Relaxed point defects in AlSc2Cu3O6 (C2/m)

Each is one defect in a periodic cell, named by the atoms that it adds and removes. Nearby atoms may have rearranged, and its site needn't be the most stable one. Unless it was free, the lattice is the bulk crystal's, which may come from another functional.

O in place of one Al atom (Al7Cu24O49Sc16, charge -5), loosely relaxed in r2SCAN:
96
Lattice="-10.7248 0 0.0156 -5.3624 9.2943 0.0078 3.5908 0 -11.3067" pbc="T T T"
Sc -4.525 1.552 -11.26
Sc -9.891 7.75 -11.251
Sc 1.127 1.416 -10.914
Sc -4.25 7.887 -10.914
O -2.764 4.567 -10.361
O -0.402 0.011 -10.317
O -2.624 1.457 -10.332
O 0.118 3.22 -10.294
O -5.245 3.305 -10.35
O -8.127 4.732 -10.348
O -10.612 5.999 -10.334
O -5.25 6.081 -10.287
O -7.986 7.847 -10.324
O -5.216 0.005 -10.195
O -7.793 1.995 -10.179
O -2.462 7.286 -10.183
O 1.675 0 -9.262
Cu -0.188 0.003 -8.479
Cu -2.603 1.373 -8.499
Cu -5.433 3.238 -8.524
Cu -0.002 3.267 -8.485
Cu -7.979 4.589 -8.531
Cu -2.623 4.682 -8.541
Cu -5.387 6.044 -8.48
Cu -10.828 6.078 -8.512
Cu -7.941 7.94 -8.492
Cu -7.856 1.522 -8.444
Cu -2.525 7.736 -8.446
Cu -10.697 9.289 -8.414
O -0.056 3.241 -6.652
O -5.4 3.254 -6.661
O -7.889 4.613 -6.676
O -2.519 4.586 -6.686
O -8.127 1.423 -6.618
O -2.802 1.428 -6.647
O -10.84 6.088 -6.649
O -5.49 6.089 -6.649
O -8.082 7.902 -6.638
O -2.677 7.91 -6.616
O -10.579 9.24 -6.585
O -5.256 9.247 -6.632
Sc -3.557 6.202 -5.872
Sc -0.907 1.53 -5.781
Sc -6.254 1.551 -5.778
Sc -8.939 6.198 -5.818
Al -0.893 4.64 -5.667
Al -6.253 4.651 -5.66
Al -3.57 9.291 -5.696
Sc -8.927 3.088 -5.62
Sc -3.572 3.1 -5.603
Al -8.931 9.29 -5.625
Sc -11.615 7.741 -5.51
Sc -6.264 7.751 -5.546
O -7.289 0.043 -4.651
O -9.793 1.399 -4.737
O -4.414 1.419 -4.673
O -7.043 3.218 -4.691
O -1.69 3.2 -4.676
O -9.959 4.682 -4.696
O -4.592 4.696 -4.706
O -12.484 6.028 -4.681
O -7.126 6.047 -4.676
O -9.697 7.827 -4.656
O -4.352 7.842 -4.75
O -1.936 0.036 -4.626
Cu -9.708 1.569 -2.939
Cu -7.156 3.221 -2.853
Cu -4.362 4.601 -2.882
Cu -9.732 4.739 -2.871
Cu -4.312 7.703 -2.946
Cu -7.171 0.017 -2.826
Cu -1.959 0.02 -2.754
Cu -4.438 1.439 -2.832
Cu -1.858 3.164 -2.834
Cu -12.555 6.049 -2.841
Cu -7.255 6.103 -2.832
Cu -9.757 7.842 -2.815
O -9.671 1.72 -1.191
O -4.316 7.589 -1.194
O -4.24 4.529 -1.066
O -9.604 4.775 -1.057
O -7.048 0.001 -1.017
O -1.92 0.004 -0.957
O -4.579 1.422 -1.035
O -1.876 3.173 -1.014
O -7.163 3.265 -1.04
O -12.528 6.035 -1.027
O -7.242 6.127 -1.013
O -9.936 7.881 -1.02
Sc -10.682 3.15 -0.211
Sc -5.323 6.154 -0.221
Al -5.413 0.006 -0.092
Sc -5.312 3.035 -0.032
Al -13.351 4.617 -0.006
Al -7.986 4.686 -0.019
Sc -10.678 6.266 -0.022

O in place of one Al atom (Al7Cu24O49Sc16, charge -2, atomic moments summing to 1 μB), loosely relaxed in r2SCAN:
96
Lattice="-10.7248 0 0.0156 -5.3624 9.2943 0.0078 3.5908 0 -11.3067" pbc="T T T"
Sc -1.801 3.098 -11.295
Al -4.467 4.649 -11.292
Sc -7.142 6.183 -11.282
Sc -1.786 6.244 -11.29
Al -7.164 9.282 -11.287
Sc -4.526 1.498 -11.2
Sc -7.171 3.029 -11.216
O -2.587 1.423 -10.284
O -5.284 3.242 -10.253
O 0.034 3.254 -10.32
O -2.833 4.619 -10.28
O -8.198 4.664 -10.274
O -10.643 6.041 -10.262
O -5.302 6.048 -10.288
O -7.923 7.844 -10.283
O -5.53 9.288 -10.303
O -2.756 7.608 -10.192
O -8.303 1.786 -10.071
O -10.433 9.185 -10.049
Cu -2.698 1.385 -8.477
Cu 0.051 3.237 -8.504
Cu -8.075 4.616 -8.461
Cu -2.708 4.682 -8.467
Cu -5.305 6.046 -8.471
Cu -8.062 7.867 -8.47
Cu -5.401 9.246 -8.504
Cu -5.36 3.226 -8.433
Cu -10.718 6.041 -8.446
Cu -2.76 7.653 -8.425
Cu -8.179 1.643 -8.34
Cu -10.482 9.225 -8.309
O -2.79 1.397 -6.652
O -0.084 3.225 -6.675
O -5.21 9.248 -6.695
O -8.029 1.369 -6.567
O -5.465 3.176 -6.599
O -2.54 4.64 -6.634
O -7.894 4.657 -6.633
O -5.414 6.021 -6.636
O -10.789 6.054 -6.606
O -8.157 7.833 -6.634
O -2.73 7.83 -6.607
O -10.596 9.293 -6.505
Sc -0.908 1.525 -5.734
Sc -8.928 3.078 -5.73
Sc -3.579 3.081 -5.674
Sc -6.259 7.713 -5.721
Al -3.567 9.247 -5.676
Al -6.255 4.626 -5.632
Al -0.89 4.622 -5.646
Sc -8.935 6.167 -5.571
Sc -3.574 6.169 -5.597
Sc -11.613 7.712 -5.6
Al -8.932 9.27 -5.608
Sc -6.249 1.534 -5.474
O -9.789 1.38 -4.802
O -1.706 3.183 -4.683
O -7.052 6.066 -4.652
O -4.427 7.859 -4.697
O -7.266 9.268 -4.712
O -4.339 1.423 -4.612
O -7.112 3.24 -4.627
O -9.966 4.592 -4.644
O -4.61 4.611 -4.643
O -12.429 6.03 -4.622
O -9.737 7.842 -4.61
O -12.677 9.237 -4.597
Cu -9.684 1.68 -3.061
Cu -4.397 7.675 -2.882
Cu -7.307 9.274 -2.888
Cu -4.465 1.41 -2.789
Cu -1.801 3.216 -2.844
Cu -7.193 3.253 -2.788
Cu -9.808 4.639 -2.801
Cu -4.454 4.648 -2.811
Cu -12.543 6.031 -2.79
Cu -7.158 6.051 -2.816
Cu -9.836 7.855 -2.783
Cu -12.52 9.264 -2.778
O -9.517 2.111 -1.365
O -4.388 7.558 -1.12
O -7.356 9.281 -1.122
O -7.043 0.007 -0.978
O -4.619 1.424 -0.984
O -1.858 3.223 -1.025
O -7.205 3.254 -0.965
O -4.331 4.605 -1
O -9.697 4.699 -0.976
O -12.577 6.026 -0.971
O -7.241 6.057 -0.999
O -9.971 7.854 -0.979
O -10.111 1.102 -0.436
Sc -2.678 1.522 -0.036
Al -2.7 4.633 0.001
Sc -13.459 7.738 0.011
Sc -8.01 7.768 0.008

O in place of one Al atom (Al7Cu24O49Sc16, charge -4, atomic moments summing to 1 μB), relaxed in r2SCAN:
96
Lattice="-10.7248 0 0.0156 -5.3624 9.2943 0.0078 3.5908 0 -11.3067" pbc="T T T"
Sc -4.519 1.547 -11.272
Sc -9.886 7.752 -11.267
Sc 1.099 1.445 -10.977
Sc -4.27 7.854 -10.98
O -2.764 4.583 -10.354
O -0.376 -0.001 -10.33
O -2.606 1.451 -10.325
O 0.111 3.226 -10.288
O -5.245 3.293 -10.343
O -8.128 4.716 -10.341
O -10.611 6.008 -10.331
O -5.254 6.074 -10.284
O -7.972 7.848 -10.32
O -5.2 0.003 -10.194
O -7.815 1.92 -10.201
O -2.472 7.372 -10.209
O 1.589 0.018 -9.159
Cu -2.644 1.395 -8.502
Cu -7.857 1.493 -8.46
Cu -5.406 3.238 -8.52
Cu -0.004 3.284 -8.481
Cu -7.99 4.609 -8.525
Cu -2.625 4.653 -8.536
Cu -5.393 6.032 -8.478
Cu -10.804 6.077 -8.51
Cu -2.493 7.789 -8.468
Cu -7.982 7.912 -8.497
Cu -5.576 9.274 -8.501
Cu -10.675 9.285 -8.415
O -2.778 1.427 -6.657
O -5.405 3.244 -6.663
O -7.893 4.609 -6.676
O -2.524 4.6 -6.688
O -10.836 6.09 -6.653
O -8.074 7.901 -6.65
O -5.276 9.257 -6.655
O -8.116 1.43 -6.627
O -0.059 3.237 -6.649
O -5.487 6.089 -6.648
O -2.676 7.902 -6.631
O -10.573 9.248 -6.587
Sc -8.939 6.196 -5.805
Sc -3.562 6.203 -5.841
Sc -6.249 1.548 -5.749
Sc -0.902 1.543 -5.731
Al -6.253 4.648 -5.663
Al -0.893 4.646 -5.67
Al -3.569 9.292 -5.713
Sc -8.927 3.091 -5.606
Sc -3.575 3.103 -5.609
Al -8.927 9.292 -5.631
Sc -11.611 7.743 -5.512
Sc -6.264 7.745 -5.534
O -4.354 7.854 -4.757
O -7.29 0.039 -4.657
O -9.783 1.392 -4.739
O -4.399 1.423 -4.67
O -7.043 3.218 -4.686
O -1.697 3.21 -4.674
O -9.959 4.682 -4.694
O -4.593 4.692 -4.703
O -12.481 6.034 -4.679
O -7.124 6.044 -4.675
O -9.693 7.831 -4.659
O -1.934 0.032 -4.63
Cu -4.317 7.715 -2.95
Cu -9.701 1.559 -2.937
Cu -4.367 4.605 -2.876
Cu -9.734 4.729 -2.867
Cu -7.168 0.02 -2.831
Cu -1.952 0.015 -2.762
Cu -4.424 1.441 -2.825
Cu -7.156 3.222 -2.848
Cu -1.861 3.172 -2.831
Cu -12.551 6.05 -2.838
Cu -7.25 6.102 -2.829
Cu -9.753 7.841 -2.816
O -9.672 1.72 -1.189
O -4.316 7.584 -1.198
O -4.243 4.539 -1.059
O -9.607 4.761 -1.051
O -7.035 0.002 -1.021
O -1.926 0.005 -0.964
O -4.559 1.422 -1.021
O -1.878 3.171 -1.009
O -7.161 3.265 -1.032
O -12.527 6.034 -1.022
O -7.242 6.128 -1.007
O -9.923 7.875 -1.016
Sc -10.681 3.134 -0.194
Sc -5.32 6.167 -0.203
Al -5.41 0.002 -0.095
Sc -5.314 3.046 -0.035
Al -13.353 4.62 -0.003
Al -7.989 4.68 -0.015
Sc -10.681 6.252 -0.026

Cu in place of one O atom (Al8Cu25O47Sc16, charge +1), loosely relaxed in r2SCAN:
96
Lattice="-10.7248 0 0.0156 -5.3624 9.2943 0.0078 3.5908 0 -11.3067" pbc="T T T"
Sc -7.118 6.155 -11.267
Sc -4.494 1.563 -11.169
Sc -1.753 6.212 -11.249
O -7.917 7.868 -10.358
O -7.951 1.434 -10.307
O 0.1 3.236 -10.347
O -5.336 3.274 -10.298
O -8.161 4.623 -10.316
O -2.797 4.649 -10.319
O -10.601 6.081 -10.302
O -5.245 6.086 -10.317
O -2.607 7.881 -10.313
O -10.864 9.256 -10.283
O -5.472 9.257 -10.31
Cu -1.527 1.215 -9.399
Cu -5.342 0.04 -8.469
Cu -8.039 1.436 -8.468
Cu -0.04 3.215 -8.516
Cu -5.401 3.26 -8.464
Cu -2.682 4.503 -8.481
Cu -8.023 4.593 -8.488
Cu -10.722 6.075 -8.479
Cu -5.353 6.118 -8.483
Cu -2.7 7.902 -8.478
Cu -7.981 7.996 -8.513
Cu -5.173 9.068 -8.466
Cu -3.401 1.8 -8.444
O -0.073 3.232 -6.684
O -7.904 4.62 -6.665
O -10.836 6.087 -6.662
O -5.458 6.084 -6.656
O -8.096 7.916 -6.681
O -5.238 0.011 -6.645
O -8.132 1.43 -6.635
O -2.821 1.469 -6.604
O -5.438 3.234 -6.632
O -2.561 4.617 -6.649
O -2.744 7.891 -6.648
O -5.206 9.266 -6.647
Sc -8.941 6.209 -5.756
Al -3.581 0.02 -5.656
Sc -0.924 1.548 -5.747
Al -0.902 4.651 -5.674
Sc -3.582 6.201 -5.705
Al 1.78 0.004 -5.637
Sc -6.273 1.56 -5.65
Sc -8.957 3.099 -5.609
Sc -3.583 3.099 -5.552
Al -6.272 4.653 -5.647
Sc -6.265 7.749 -5.603
Sc -11.628 7.751 -5.599
O -1.931 0.018 -4.663
O -1.681 3.218 -4.669
O -9.973 4.683 -4.677
O -12.457 6.064 -4.655
O -7.116 6.069 -4.675
O -9.736 7.859 -4.696
O -7.305 0.014 -4.616
O -9.792 1.423 -4.649
O -4.443 1.413 -4.612
O -7.089 3.228 -4.634
O -4.635 4.688 -4.648
O -4.387 7.858 -4.648
Cu -9.765 7.789 -2.882
Cu -1.771 0.01 -2.842
Cu -7.177 0.121 -2.78
Cu -9.809 1.426 -2.813
Cu -4.554 1.42 -2.792
Cu -7.154 3.159 -2.797
Cu -1.757 3.219 -2.848
Cu -9.819 4.682 -2.847
Cu -4.488 4.698 -2.829
Cu -12.515 6.058 -2.825
Cu -7.167 6.062 -2.842
Cu -4.465 7.854 -2.821
O -9.867 7.795 -1.058
O -1.634 0.015 -1.013
O -9.861 1.413 -0.966
O -1.88 3.219 -1.023
O -9.67 4.652 -1.013
O -4.316 4.678 -1.004
O -7.185 6.044 -1.004
O -12.566 6.071 -0.991
O -4.542 7.869 -0.988
O -6.991 0.094 -0.922
O -4.584 1.391 -0.944
O -7.235 3.164 -0.947
Al -10.679 9.15 -0.166
Sc -10.732 3.095 -0.07
Sc -5.345 3.167 -0.079
Sc -8.003 7.712 -0.075
Al 0.002 0 -0.006
Sc -2.654 1.558 -0.005
Al -8.035 4.644 0.005
Al -13.388 4.66 -0.001
Sc -13.397 7.74 -0.018

Cu in place of one O atom (Al8Cu25O47Sc16, charge +3), loosely relaxed in r2SCAN:
96
Lattice="-10.7248 0 0.0156 -5.3624 9.2943 0.0078 3.5908 0 -11.3067" pbc="T T T"
Sc 0.867 1.542 -11.247
Sc -7.108 6.157 -11.189
Sc -1.776 6.197 -11.243
O -2.569 1.462 -10.352
O -7.924 1.358 -10.322
O -5.261 3.223 -10.333
O 0.066 3.229 -10.311
O -8.162 4.583 -10.29
O -2.792 4.632 -10.316
O -10.585 6.099 -10.321
O -5.235 6.074 -10.299
O -8.042 7.871 -10.326
O -2.634 7.911 -10.332
O -5.521 9.255 -10.302
Cu -7.936 1.309 -8.482
Cu -2.35 1.542 -8.528
Cu -0.07 3.184 -8.485
Cu -5.381 3.276 -8.512
Cu -8.029 4.606 -8.472
Cu -2.674 4.617 -8.484
Cu -10.693 6.091 -8.493
Cu -5.293 6.075 -8.473
Cu -2.893 7.812 -8.504
Cu -8.194 7.895 -8.502
Cu -5.367 9.286 -8.477
Cu -11.368 8.48 -8.355
Cu -4.57 1.046 -8.165
O -8.114 1.388 -6.656
O -2.759 1.419 -6.711
O -5.444 3.195 -6.683
O -0.091 3.197 -6.663
O -7.914 4.627 -6.659
O -2.559 4.62 -6.659
O -10.822 6.067 -6.665
O -5.443 6.051 -6.659
O -2.766 7.838 -6.666
O -8.146 7.855 -6.67
O -10.613 9.248 -6.699
O -5.224 9.279 -6.656
Sc -8.954 3.076 -5.658
Al -6.271 4.634 -5.665
Al -0.907 4.618 -5.676
Sc -8.95 6.169 -5.657
Sc -6.26 7.723 -5.664
Al -3.592 9.27 -5.653
Sc -6.285 1.538 -5.616
Sc -0.889 1.528 -5.633
Sc -3.583 3.085 -5.629
Sc -3.601 6.171 -5.648
Al -8.935 9.245 -5.642
Sc -11.642 7.691 -5.535
O -4.398 1.374 -4.695
O -7.086 3.207 -4.683
O -1.726 3.194 -4.661
O -9.988 4.628 -4.658
O -4.633 4.617 -4.661
O -12.459 6.024 -4.652
O -7.088 6.059 -4.671
O -7.309 9.273 -4.696
O -9.755 1.405 -4.626
O -9.77 7.848 -4.649
O -4.407 7.849 -4.63
O -12.672 9.269 -4.639
Cu -4.445 1.393 -2.852
Cu -7.163 3.236 -2.865
Cu -7.245 9.291 -2.883
Cu -7.211 0.01 -2.82
Cu -9.756 1.345 -2.777
Cu -1.808 3.179 -2.828
Cu -9.845 4.649 -2.822
Cu -4.471 4.654 -2.834
Cu -12.474 5.984 -2.832
Cu -7.142 6.079 -2.838
Cu -9.861 7.831 -2.816
Cu -4.445 7.907 -2.783
O -1.771 0.014 -1.072
O -7.051 0.02 -0.986
O -4.538 1.408 -1.013
O -1.875 3.169 -0.99
O -7.208 3.266 -1.037
O -9.685 4.645 -0.982
O -4.3 4.705 -1.003
O -12.508 5.975 -1.005
O -7.193 6.08 -1.002
O -9.976 7.831 -0.98
O -9.844 1.31 -0.896
O -4.527 7.952 -0.896
Sc -13.316 7.608 -0.226
Al -5.581 9.289 -0.167
Sc -7.951 1.672 -0.11
Sc -5.318 3.133 -0.087
Sc -8.105 7.722 -0.089
Sc -10.729 3.076 -0.042
Al -2.664 4.606 0
Al -8.026 4.676 -0.009
Al -10.745 9.287 0

Cu in place of one O atom (Al8Cu25O47Sc16, charge -1), loosely relaxed in r2SCAN:
96
Lattice="-10.7248 0 0.0156 -5.3624 9.2943 0.0078 3.5908 0 -11.3067" pbc="T T T"
Al -7.184 9.252 -11.286
Sc 0.875 1.501 -11.169
Sc -7.187 6.135 -11.175
Sc -1.794 6.147 -11.196
Sc -4.526 1.456 -10.842
O -7.945 1.377 -10.332
O -2.496 1.416 -10.284
O 0.017 3.187 -10.313
O -5.399 3.304 -10.326
O -8.197 4.53 -10.302
O -2.841 4.576 -10.313
O -10.605 6.012 -10.348
O -5.28 6.051 -10.33
O -8.05 7.827 -10.344
O -2.734 7.823 -10.332
O -5.523 9.188 -10.301
Cu -11.101 8.6 -9.508
Cu -7.589 1.342 -8.474
Cu -5.432 3.222 -8.46
Cu -0.084 3.199 -8.487
Cu -7.985 4.579 -8.481
Cu -2.691 4.588 -8.489
Cu -5.341 6.004 -8.498
Cu -10.681 6.143 -8.518
Cu -8.263 7.939 -8.516
Cu -2.68 7.891 -8.496
Cu -5.385 9.272 -8.481
Cu -2.592 1.477 -8.444
Cu -4.948 0.893 -8.185
O 0.173 0.04 -6.672
O -0.051 3.244 -6.658
O -2.522 4.648 -6.664
O -10.794 6.114 -6.676
O -5.419 6.084 -6.668
O -8.124 7.91 -6.667
O -2.704 7.908 -6.659
O -8.069 1.448 -6.632
O -2.729 1.459 -6.598
O -5.409 3.286 -6.584
O -7.873 4.647 -6.649
O -5.193 0.004 -6.47
Al -8.908 0.03 -5.652
Sc -0.869 1.575 -5.659
Al -11.596 4.672 -5.668
Sc -8.919 6.211 -5.708
Sc -3.551 6.225 -5.703
Sc -6.241 7.762 -5.718
Al -3.55 0.008 -5.588
Sc -6.233 1.577 -5.618
Sc -8.908 3.106 -5.643
Sc -3.558 3.127 -5.604
Al -6.239 4.676 -5.622
Sc -11.585 7.779 -5.592
O -1.673 3.252 -4.654
O -9.953 4.679 -4.683
O -12.427 6.073 -4.667
O -7.061 6.107 -4.678
O -4.386 7.885 -4.711
O -7.253 9.29 -4.661
O -7.295 0.02 -4.608
O -9.736 1.441 -4.632
O -4.339 1.468 -4.601
O -7.077 3.257 -4.605
O -4.584 4.716 -4.641
O -9.691 7.826 -4.607
Cu -9.85 4.663 -2.852
Cu -4.543 7.785 -2.891
Cu -7.201 0.119 -2.773
Cu -9.718 1.401 -2.777
Cu -4.446 1.405 -2.792
Cu -7.241 3.141 -2.775
Cu -1.79 3.197 -2.827
Cu -4.466 4.714 -2.819
Cu -12.495 5.974 -2.842
Cu -7.133 6.08 -2.84
Cu -9.833 7.796 -2.796
Cu -7.171 9.264 -2.841
O -4.661 7.782 -1.066
O -4.529 1.345 -0.982
O -1.931 3.127 -1.003
O -4.361 4.626 -0.999
O -9.738 4.665 -1.031
O -12.558 5.927 -1.017
O -7.22 6.003 -1.01
O -10.009 7.805 -0.985
O -7.077 9.282 -1.022
O -7.075 0.067 -0.939
O -9.836 1.308 -0.929
O -7.32 3.128 -0.941
Sc -13.432 7.682 -0.311
Sc -10.734 3.031 -0.124
Sc -5.427 3.034 -0.124
Sc -8.114 7.68 -0.118
Al -5.456 9.233 -0.105
Al -8.088 4.602 -0.028
Al -2.71 4.563 -0.007

Cu in place of one O atom (Al8Cu25O47Sc16, charge -3), loosely relaxed in r2SCAN:
96
Lattice="-10.7248 0 0.0156 -5.3624 9.2943 0.0078 3.5908 0 -11.3067" pbc="T T T"
Sc -7.199 3.014 -11.215
Sc -9.871 7.691 -11.205
Sc -4.484 7.661 -11.248
Sc -1.855 2.974 -10.779
O -8.049 1.333 -10.295
O -5.392 3.19 -10.349
O 0.194 3.174 -10.32
O -8.216 4.611 -10.321
O -2.892 4.768 -10.312
O -10.707 5.993 -10.321
O -5.349 5.991 -10.328
O -7.967 7.66 -10.322
O -2.616 7.759 -10.342
O -10.968 9.225 -10.325
O -5.448 9.173 -10.347
Cu -2.979 0.963 -9.471
Cu -0.611 0.669 -8.579
Cu -4.493 2.793 -8.615
Cu -5.224 0.155 -8.518
Cu -8.129 1.437 -8.468
Cu -8.162 4.596 -8.473
Cu -10.752 5.998 -8.487
Cu -5.284 5.99 -8.494
Cu -2.64 7.692 -8.503
Cu -8.045 7.895 -8.5
Cu 0.078 3.15 -8.449
Cu -2.721 4.743 -8.448
Cu -2.201 2.406 -8.046
O -5.173 0.048 -6.652
O -10.758 6.11 -6.652
O -5.377 6.06 -6.665
O -8.091 7.911 -6.666
O -2.722 7.873 -6.673
O -5.166 9.271 -6.702
O -8.098 1.459 -6.637
O -5.429 3.225 -6.635
O 0.065 3.344 -6.58
O -7.873 4.637 -6.648
O -2.474 4.764 -6.589
O -2.758 1.421 -6.428
Sc -0.84 1.562 -5.814
Al -8.918 0.015 -5.686
Sc -6.209 1.597 -5.666
Sc -3.561 3.118 -5.711
Al -6.21 4.645 -5.669
Sc -8.881 6.223 -5.71
Sc -11.585 7.793 -5.711
Sc -6.199 7.783 -5.734
Al -3.543 0.03 -5.568
Sc -8.896 3.118 -5.56
Al -11.563 4.701 -5.602
Sc -3.537 6.218 -5.608
O -7.271 0.01 -4.678
O -9.731 1.422 -4.656
O -1.65 3.269 -4.685
O -7.034 6.091 -4.703
O -9.726 7.878 -4.67
O -4.361 7.893 -4.67
O -4.435 1.434 -4.556
O -7.037 3.253 -4.593
O -9.909 4.743 -4.623
O -4.584 4.678 -4.626
O -12.368 6.149 -4.625
O -7.217 9.24 -4.636
Cu -1.754 3.198 -2.868
Cu -7.174 6.041 -2.878
Cu -9.92 1.368 -2.837
Cu -4.521 4.519 -2.793
Cu -9.828 4.686 -2.816
Cu -12.504 6.123 -2.81
Cu -9.861 7.81 -2.847
Cu -4.449 7.873 -2.843
Cu -12.538 9.209 -2.835
Cu -7.085 9.223 -2.826
Cu -4.617 1.504 -2.725
Cu -7.008 3.195 -2.742
O -7.31 6.002 -1.059
O -10.03 1.355 -1.009
O -1.874 3.165 -1.047
O -9.728 4.543 -1.016
O -4.388 4.488 -0.963
O -12.673 6.019 -0.998
O -9.94 7.794 -1.025
O -4.568 7.814 -1.022
O -12.425 9.183 -1
O -7.052 9.205 -1.004
O -4.692 1.415 -0.875
O -7.167 3.151 -0.896
Sc -5.402 6.081 -0.153
Sc -8.136 1.506 -0.106
Sc -2.764 1.476 -0.066
Sc -10.771 6.092 -0.088
Al -8.094 4.571 0.001
Al -2.731 4.57 -0.042
Al -10.742 9.173 -0.009
Al -5.438 9.209 0.001

Cu in place of one O atom (Al8Cu25O47Sc16, charge +2, atomic moments summing to 0.8 μB), relaxed in r2SCAN:
96
Lattice="-10.7248 0 0.0156 -5.3624 9.2943 0.0078 3.5908 0 -11.3067" pbc="T T T"
Sc -4.545 1.565 -11.285
Sc -7.12 6.156 -11.272
Sc -1.76 6.223 -11.239
O 0.067 3.235 -10.352
O -7.918 7.896 -10.353
O -7.966 1.434 -10.307
O -5.323 3.245 -10.303
O -8.171 4.631 -10.309
O -2.789 4.618 -10.32
O -10.606 6.089 -10.297
O -5.251 6.075 -10.308
O -2.612 7.884 -10.303
O -10.859 9.281 -10.296
O -5.517 9.279 -10.295
Cu -1.503 1.189 -9.29
Cu -5.341 0.049 -8.483
Cu -8.042 1.436 -8.469
Cu -0.057 3.216 -8.523
Cu -5.42 3.263 -8.47
Cu -2.678 4.471 -8.488
Cu -8.022 4.598 -8.484
Cu -10.724 6.078 -8.476
Cu -5.352 6.116 -8.478
Cu -2.698 7.904 -8.472
Cu -7.971 8.027 -8.515
Cu -5.144 9.041 -8.457
Cu -3.45 1.831 -8.371
O -5.226 0.009 -6.659
O -0.07 3.226 -6.693
O -7.897 4.624 -6.667
O -2.558 4.609 -6.658
O -10.827 6.083 -6.663
O -5.451 6.087 -6.656
O -8.087 7.913 -6.687
O -8.124 1.429 -6.641
O -2.797 1.463 -6.616
O -5.422 3.232 -6.638
O -2.736 7.887 -6.648
O -5.2 9.261 -6.641
Al -3.571 0.013 -5.659
Sc -0.905 1.548 -5.724
Sc -6.267 1.557 -5.659
Al -0.895 4.647 -5.676
Al -6.265 4.657 -5.653
Sc -8.934 6.203 -5.741
Sc -3.575 6.201 -5.703
Al 1.79 0.002 -5.639
Sc -8.947 3.101 -5.618
Sc -11.622 7.746 -5.6
Sc -6.256 7.745 -5.591
Sc -3.572 3.103 -5.528
O -1.928 0.018 -4.659
O -9.777 1.424 -4.653
O -1.673 3.218 -4.661
O -9.968 4.675 -4.675
O -4.629 4.685 -4.652
O -12.451 6.059 -4.657
O -7.11 6.067 -4.665
O -9.731 7.861 -4.701
O -7.292 0.014 -4.623
O -4.432 1.408 -4.619
O -7.077 3.226 -4.648
O -4.377 7.857 -4.643
Cu -9.756 7.783 -2.887
Cu -1.79 0.004 -2.836
Cu -7.162 0.123 -2.79
Cu -9.817 1.427 -2.823
Cu -4.563 1.408 -2.795
Cu -7.147 3.165 -2.816
Cu -1.758 3.227 -2.839
Cu -9.827 4.674 -2.842
Cu -4.483 4.706 -2.836
Cu -12.507 6.06 -2.825
Cu -7.165 6.066 -2.831
Cu -4.465 7.857 -2.817
O -9.857 7.779 -1.061
O -1.656 0.008 -1.003
O -9.902 1.419 -0.983
O -7.236 3.175 -0.968
O -1.894 3.225 -1.011
O -9.679 4.646 -1.003
O -4.314 4.704 -1.011
O -7.189 6.044 -0.989
O -12.565 6.08 -0.988
O -4.549 7.876 -0.982
O -6.982 0.094 -0.927
O -4.607 1.386 -0.936
Al -10.668 9.129 -0.19
Sc -5.332 3.191 -0.149
Sc -8.01 7.704 -0.057
Al -0.016 -0.001 -0.001
Sc -2.665 1.558 -0.012
Sc -10.752 3.106 -0.047
Al -8.04 4.639 0.007
Al -13.392 4.671 0.004
Sc -13.404 7.742 -0.024

Cu in place of one O atom (Al8Cu25O47Sc16, charge -2, atomic moments summing to 0.7 μB), loosely relaxed in r2SCAN:
96
Lattice="-10.7248 0 0.0156 -5.3624 9.2943 0.0078 3.5908 0 -11.3067" pbc="T T T"
Al -7.183 9.223 -11.286
Sc 0.855 1.487 -11.213
Sc -7.178 6.114 -11.19
Sc -1.795 6.131 -11.217
Sc -4.534 1.441 -10.82
O -8.036 1.388 -10.345
O -2.484 1.404 -10.285
O 0.005 3.159 -10.326
O -5.376 3.3 -10.334
O -8.204 4.519 -10.298
O -2.842 4.562 -10.323
O -10.636 5.952 -10.339
O -5.272 6.027 -10.339
O -7.975 7.779 -10.346
O -2.732 7.795 -10.322
O -5.52 9.185 -10.305
Cu -11.098 8.649 -9.436
Cu -8.727 8.134 -8.57
Cu -0.021 0.008 -8.494
Cu -7.191 1.276 -8.529
Cu -5.425 3.18 -8.456
Cu -0.121 3.19 -8.495
Cu -7.984 4.551 -8.483
Cu -2.706 4.583 -8.49
Cu -5.296 5.963 -8.502
Cu -10.701 6.218 -8.509
Cu -2.648 7.902 -8.481
Cu -2.519 1.48 -8.443
Cu -4.831 0.865 -8.134
O 0.166 0.047 -6.675
O -8.149 1.475 -6.66
O -0.054 3.262 -6.663
O -7.868 4.649 -6.66
O -2.526 4.656 -6.659
O -10.822 6.139 -6.659
O -5.416 6.111 -6.675
O -8.109 7.919 -6.687
O -2.73 1.483 -6.603
O -5.366 3.36 -6.578
O -2.689 7.931 -6.641
O -10.531 9.236 -6.439
Sc -6.253 1.584 -5.829
Sc -8.923 6.23 -5.772
Sc -0.865 1.591 -5.671
Al -11.597 4.687 -5.669
Sc -3.549 6.249 -5.721
Sc -6.253 7.777 -5.735
Al -3.54 0 -5.58
Al -8.911 0.059 -5.649
Sc -8.901 3.106 -5.629
Sc -3.568 3.141 -5.56
Al -6.234 4.694 -5.619
Sc -11.587 7.798 -5.502
O -1.886 0.016 -4.67
O -1.665 3.261 -4.653
O -9.952 4.699 -4.691
O -7.07 6.116 -4.693
O -4.387 7.902 -4.698
O -7.297 0.068 -4.608
O -9.762 1.452 -4.608
O -4.36 1.466 -4.632
O -7.055 3.248 -4.641
O -4.581 4.756 -4.63
O -12.444 6.069 -4.645
O -9.66 7.809 -4.592
Cu -9.848 4.663 -2.862
Cu -7.148 6.079 -2.857
Cu -4.519 7.826 -2.863
Cu -7.229 0.13 -2.76
Cu -9.734 1.389 -2.751
Cu -4.493 1.396 -2.824
Cu -7.218 3.116 -2.808
Cu -1.783 3.208 -2.829
Cu -4.466 4.718 -2.817
Cu -12.514 5.973 -2.821
Cu -9.79 7.774 -2.79
Cu -7.15 9.246 -2.845
O -4.562 1.323 -1.01
O -7.321 3.109 -0.969
O -1.93 3.131 -1.009
O -9.741 4.634 -1.04
O -4.369 4.602 -1.006
O -12.579 5.927 -0.998
O -7.222 5.989 -1.025
O -9.986 7.79 -0.991
O -4.625 7.791 -1.023
O -7.073 9.247 -1.027
O -7.097 0.039 -0.913
O -9.842 1.297 -0.896
Sc -13.402 7.656 -0.162
Sc -10.749 3.007 -0.079
Sc -5.442 3.017 -0.136
Sc -8.11 7.666 -0.099
Al -5.473 9.235 -0.061
Al -2.721 4.544 -0.003
Al -8.086 4.582 -0.048
